Relaxed structures: amorphous Hf62Zr28Si10 oxide

A learned potential made each cell by melting and quenching, and DFT then relaxed it at 0 K.

A cell of the glass, with its volume free (Hf20O66Si4Zr9), relaxed in r2SCAN+rVV10:
99
Lattice="10.8482 0 0 0 10.8482 0 0 0 10.8482" pbc="T T T"
O 10.264 9.337 0.05
Hf 2.609 6.541 0.405
O 5.244 2.137 0.564
O 7.846 3.294 0.677
O 10.67 4.116 0.836
O 0.706 7.32 0.906
O 2.816 4.465 1.04
Si 1.759 0.831 1.075
O 0.412 1.77 1.065
O 5.682 4.759 1.366
Zr 5.137 8.446 1.386
O 6.886 9.578 1.391
O 1.559 10.185 1.564
Hf 10.092 5.91 1.728
Hf 1.341 3.494 2.038
O 8.076 5.481 2.012
Hf 10.697 9.221 2.018
O 9.211 10.568 2
O 3.664 6.998 2.069
O 9.28 7.742 2.137
O 2.537 1.745 2.241
Zr 4.602 1.41 2.349
O 4.4 10.162 2.451
Hf 7.255 3.567 2.552
O 6.621 1.586 2.773
O 0.965 5.377 2.755
O 6.073 7.265 2.776
Zr 4.752 5.525 3.003
Hf 7.479 10.58 3.138
O 4.444 3.373 3.176
O 8.983 3.207 3.485
Hf 7.94 7.066 3.647
O 9.701 5.984 3.997
O 6.52 5.046 4.089
O 8.485 9.038 4.118
O 0.341 9.381 4.139
O 1.404 3.356 4.154
O 6.141 9.755 4.364
O 4.067 1.184 4.511
O 3.433 5.202 4.72
Zr 4.337 9.922 4.749
O 8.144 0.808 4.777
Zr 0.512 5.201 4.78
Hf 3.294 3.075 4.89
O 3.999 7.968 4.978
O 1.358 7.036 5.186
Hf 9.171 2.52 5.301
Si 0.738 8.495 5.442
Hf 9.483 10.262 5.457
O 7.561 6.869 5.671
O 10.444 1.099 5.837
O 5.126 3.485 5.954
O 10.309 4.102 6.103
Zr 6.459 5.12 6.226
Hf 3.266 6.618 6.199
O 10.191 8.449 6.269
O 1.883 9.32 6.27
O 7.874 3.675 6.42
O 2.872 2.202 6.742
O 4.996 10.636 6.663
Zr 4.928 1.828 7.029
O 8.228 9.826 6.954
O 1.851 5.275 7.093
O 4.877 5.992 7.235
Hf 8.359 7.717 7.415
O 6.786 1.494 7.838
Hf 9.202 4.633 7.802
O 3.322 7.95 7.891
Si 2.216 9.179 7.907
Hf 6.559 10.25 7.875
O 7.493 5.809 8.03
O 9.93 6.552 7.986
O 6.3 8.268 7.974
O 2.835 10.571 8.33
Si 1.468 4.846 8.622
Hf 2.253 1.579 8.702
O 0.919 8.72 8.69
O 0.025 4.116 8.836
O 4.467 2.159 8.937
Hf 4.937 7.201 9.045
O 0.361 1.541 9.117
O 8.522 3.304 9.131
O 2.459 3.681 9.217
O 8.644 8.562 9.281
O 1.366 6.151 9.605
O 6.085 4.059 9.682
Hf 10.517 7.614 9.775
O 6.592 10.661 9.816
Zr 6.869 2.067 9.893
O 3.981 5.668 9.945
Hf 10.082 2.616 10.312
O 8.683 1.078 10.441
Hf 4.223 3.685 10.413
O 9.237 6.115 10.626
O 3.82 8.147 10.599
O 2.677 1.179 10.653
O 6.242 7.138 10.674
Zr 7.304 5.366 10.826
Hf 8.349 9.993 10.837

A cell of the glass, with its volume free (Hf21O68Si3Zr10), relaxed in r2SCAN+rVV10:
102
Lattice="10.8432 0 0 0 10.8432 0 0 0 10.8432" pbc="T T T"
O 2.59 3.951 0.081
O 9.589 2.204 0.415
Hf 8.372 4.001 0.436
Hf 10.57 6.622 0.456
Hf 4.504 4.473 0.648
Si 2.813 7.321 0.595
O 0.267 8.799 0.73
Zr 9.333 9.86 0.914
O 4.8 2.478 1.109
O 2.592 10.568 1.183
O 8.624 5.756 1.325
Hf 7.345 7.265 1.312
O 3.7 6.228 1.452
O 0.093 0.112 1.697
Hf 2.898 1.916 1.673
O 2.274 8.196 1.847
Si 1.322 9.653 1.751
O 0.872 2.627 1.955
O 8.351 0.488 2.063
O 7.928 3.031 2.142
O 5.788 5.016 2.288
O 0.273 6.388 2.319
O 5.763 7.916 2.316
O 8.214 8.825 2.295
Hf 9.809 1.783 2.612
Zr 6.075 2.97 2.882
O 3.667 3.528 2.973
O 5.765 1.009 3.222
Hf 4.779 6.566 3.224
O 1.085 9.432 3.42
O 2.837 1.08 3.514
Zr 7.236 10.335 3.473
Hf 1.133 7.357 3.81
O 3.14 7.262 4.081
O 10.144 0.403 4.207
O 7.735 6.332 4.185
O 9.442 3.082 4.278
O 5.588 9.587 4.388
Hf 1.332 0.278 4.629
O 1.623 5.13 4.583
O 10.11 7.545 4.701
Zr 4.413 0.332 4.78
O 6.644 3.524 4.792
Hf 3.065 3.569 4.898
O 7.801 0.749 5
Si 8.572 7.423 5.072
O 8.032 9.036 5.081
O 1.246 2.432 5.205
Zr 10.801 4.221 5.232
O 4.406 5.104 5.157
O 5.462 7.218 5.199
O 2.849 10.226 5.471
Hf 6.552 5.461 5.688
O 4.207 2.115 5.792
O 1.583 7.738 5.927
Hf 8.032 2.52 6.048
Hf 3.447 6.851 6.078
Zr 9.428 10.44 6.061
Hf 6.05 8.872 6.309
O 0.445 0.28 6.51
O 7.884 7.073 6.544
O 10.486 5.6 6.633
O 5.437 10.778 6.62
O 10.034 3.053 6.893
O 7.898 4.446 6.877
O 2.439 3.747 6.966
O 4.328 8.271 7.228
O 8.652 0.877 7.352
Hf 1.115 2.119 7.38
O 6.526 2.412 7.535
O 5.594 5.792 7.53
O 9.708 8.863 7.493
Hf 4.696 1.436 7.821
Zr 0.785 7.861 7.772
O 2.553 6.381 7.891
O 2.675 1.09 8.054
O 6.678 8.66 8.225
Hf 9.741 4.786 8.29
Zr 6.427 4.216 8.612
O 4.475 3.334 8.768
O 0.868 3.819 8.813
Hf 2.807 4.603 8.819
Hf 8.365 7.733 8.798
O 1.618 9.284 8.783
O 8.052 5.753 9.038
O 10.366 6.736 8.976
O 0.081 1.466 9.121
Zr 4.982 7.482 9.071
O 8.388 3.267 9.241
O 4.664 0.115 9.344
Hf 9.005 1.322 9.27
O 4.373 5.659 9.81
Zr 2.808 10.577 9.793
O 8.524 10.464 10.056
O 6.487 7.398 10.381
O 3.65 8.312 10.41
O 2.188 1.558 10.588
O 10.272 4.65 10.621
O 1.66 6.55 10.607
Hf 0.67 2.878 10.695
O 6.441 4.193 10.679
O 8.929 7.935 10.813

A cell of the glass, with its volume free (Hf20O66Si4Zr9), relaxed in r2SCAN+rVV10:
99
Lattice="10.7374 0 0 0 10.7374 0 0 0 10.7374" pbc="T T T"
Hf 1.066 3.01 0.282
Zr 8.076 9.056 0.309
Hf 9.781 6.137 0.446
O 7.098 0.196 0.539
Hf 8.858 1.238 0.605
Zr 4.337 5.752 0.673
O 7.86 5.625 1.074
O 7.794 2.846 1.199
O 5.515 4.092 1.162
O 0.035 4.459 1.22
O 3.926 10.114 1.39
O 9.534 10.127 1.372
O 1.632 9.32 1.521
O 8.989 7.636 1.676
O 2.379 2.995 1.809
O 10.359 1.855 1.944
O 0.541 6.794 1.89
O 6.787 8.68 1.857
Hf 5.814 10.451 2.019
O 4.877 1.723 2.067
O 5.41 6.596 2.12
Zr 10.647 8.698 2.382
O 3.185 5.53 2.527
Si 3.487 2.295 2.739
Hf 6.484 2.898 2.711
Hf 7.412 6.756 2.723
Hf 1.281 5.154 2.8
O 7.098 0.827 3.175
Hf 2.927 9.803 3.296
Si 10.111 2.354 3.459
O 6.571 4.821 3.488
O 2.804 1.12 3.601
O 8.643 2.996 3.73
O 4.171 3.462 3.723
O 3.37 7.827 3.823
O 0.601 3.399 3.852
O 8.912 5.742 3.876
O 0.848 9.657 3.898
O 5.046 10.111 3.899
Hf 4.669 5.948 3.979
O 9.502 8.221 4.305
O 6.286 7.27 4.447
O 1.136 6.189 4.568
O 10.37 1.224 4.688
O 6.388 2.473 4.889
Zr 6.38 0.365 5.1
Zr 7.809 4.333 5.136
Hf 10.133 9.873 5.347
Hf 10.068 6.48 5.429
O 2.785 9.744 5.381
O 8.031 9.975 5.545
Zr 2.473 7.708 5.646
Hf 4.487 2.938 5.679
O 5.577 4.743 5.753
O 3.739 6.187 5.827
Zr 0.829 2.62 5.898
O 10.065 4.273 5.887
O 4.566 0.988 6.121
O 2.61 3.398 6.161
O 8.131 6.061 6.242
Zr 7.041 7.783 6.22
O 0.463 8.271 6.318
O 6.009 9.485 6.962
Hf 3.305 10.526 7.092
O 1.665 0.913 7.177
O 7.07 1.156 7.203
O 7.835 3.659 7.218
O 9.929 10.456 7.28
O 8.679 8.287 7.427
O 3.361 8.444 7.422
O 10.399 2.403 7.54
O 10.53 6.139 7.495
Hf 4.731 5.306 7.612
O 5.787 6.976 7.62
O 5.264 3.179 7.672
Si 6.798 2.593 7.9
Hf 7.9 10.154 7.904
Hf 9.741 4.295 7.966
O 2.876 5.651 8.246
Hf 10.573 7.976 8.393
Zr 0.188 0.757 8.741
Hf 4.956 8.486 8.797
O 0.826 4.091 9.129
O 3.959 10.278 9.105
O 1.057 9.507 9.182
Si 1.8 5.395 9.392
O 6.827 9.07 9.377
O 7.169 2.521 9.452
O 5.494 5.202 9.584
O 9.021 10.677 9.58
O 8.861 4.939 9.656
O 0.822 6.639 9.784
O 9.334 7.788 9.963
O 10.153 2.166 10.1
O 1.763 1.111 10.309
O 4.11 7.57 10.329
Hf 7.046 4.238 10.552
Hf 2.542 10.03 10.6
O 2.535 4.793 10.726

A cell of the glass, with its volume free (Hf21O68Si3Zr10), relaxed in r2SCAN+rVV10:
102
Lattice="10.7409 0 0 0 10.7409 0 0 0 10.7409" pbc="T T T"
O 2.769 10.692 0.073
O 5.292 9.662 0.32
O 3.593 3.948 0.352
O 8.956 6.791 0.445
Hf 3.644 8.446 0.358
O 0.1 10.69 0.654
O 4.97 1.697 0.813
O 9.118 1.919 0.767
Hf 7.304 2.962 0.763
Zr 0.321 2.178 0.908
O 7.061 0.701 1.051
O 0.162 4.139 1.126
O 6.366 6.817 1.234
Hf 8.861 10.555 1.186
O 1.774 8.862 1.42
O 2.413 2.166 1.506
Hf 2.04 4.983 1.56
Si 7.867 7.31 1.588
O 5.854 4.157 1.737
O 3.446 6.747 1.711
O 7.927 8.896 1.823
Hf 5.521 10.633 2.137
Zr 2.263 0.005 2.198
O 0.777 6.442 2.226
Hf 4.397 2.865 2.41
O 8.462 3.748 2.448
O 4.002 9.234 2.381
Zr 5.26 5.947 2.658
Hf 10.002 5.11 2.818
O 0.618 1.239 2.878
O 8.416 6.472 2.879
O 3.503 4.617 3.016
O 3.988 0.888 3.117
Hf 2.112 7.799 3.093
O 8.956 0.256 3.316
O 6.242 2.111 3.347
O 1.026 4.21 3.487
O 6.106 7.442 3.82
Si 10.216 1.068 4.011
O 1.877 9.713 3.951
O 6.173 10.237 4.104
Zr 7.849 3.215 4.329
O 6.384 4.843 4.345
O 3.605 7.386 4.446
O 9.757 2.505 4.547
O 9.002 8.353 4.506
O 4.186 2.92 4.678
O 1.051 7.092 4.701
O 9.269 5.093 4.767
Hf 7.671 6.684 4.948
Zr 2.246 3.717 4.958
Zr 5.302 1.279 5.132
Hf 5.059 8.679 5.111
O 10.672 0.107 5.225
Zr 8.123 10.087 5.21
O 7.527 1.379 5.499
O 4.022 10.477 5.671
O 2.002 1.894 5.941
O 3.438 5.091 5.881
Zr 10.411 8.041 5.946
Hf 1.933 10.576 5.867
O 6.882 8.69 6.057
Hf 5.367 4.466 6.234
Hf 2.536 6.955 6.237
O 6.213 6.294 6.381
O 7.808 3.981 6.49
O 0.853 4.069 6.481
O 8.873 6.803 6.629
O 1.567 8.776 6.638
O 5.697 2.514 6.759
O 9.317 9.561 6.826
Hf 9.748 4.858 6.869
O 4.239 7.976 6.872
O 0.486 6.497 7.064
Zr 7.693 2.19 7.647
O 7.437 0.21 7.848
O 1.261 0.334 7.843
Hf 1.067 2.406 7.772
O 9.757 2.829 7.829
O 2.579 6.253 8.121
O 5.168 4.986 8.218
Zr 5.618 7.18 8.214
Hf 8.289 8.968 8.432
O 2.762 3.262 8.605
O 6.223 9.015 8.745
O 4.537 0.916 8.996
O 9.868 5.566 8.983
O 7.63 6.921 8.978
Hf 0.869 6.905 9.059
O 10.397 8.604 9.091
Hf 3.537 5.062 9.39
O 7.019 2.171 9.558
O 2.183 8.472 9.598
Hf 6.229 0.172 9.691
Hf 1.045 10.12 9.659
O 1.135 1.806 9.836
Si 8.524 5.882 9.885
O 4.448 6.94 9.894
O 8.364 10.06 10.054
Hf 3.354 1.905 10.206
O 7.832 4.529 10.376
O 1.777 5.74 10.42
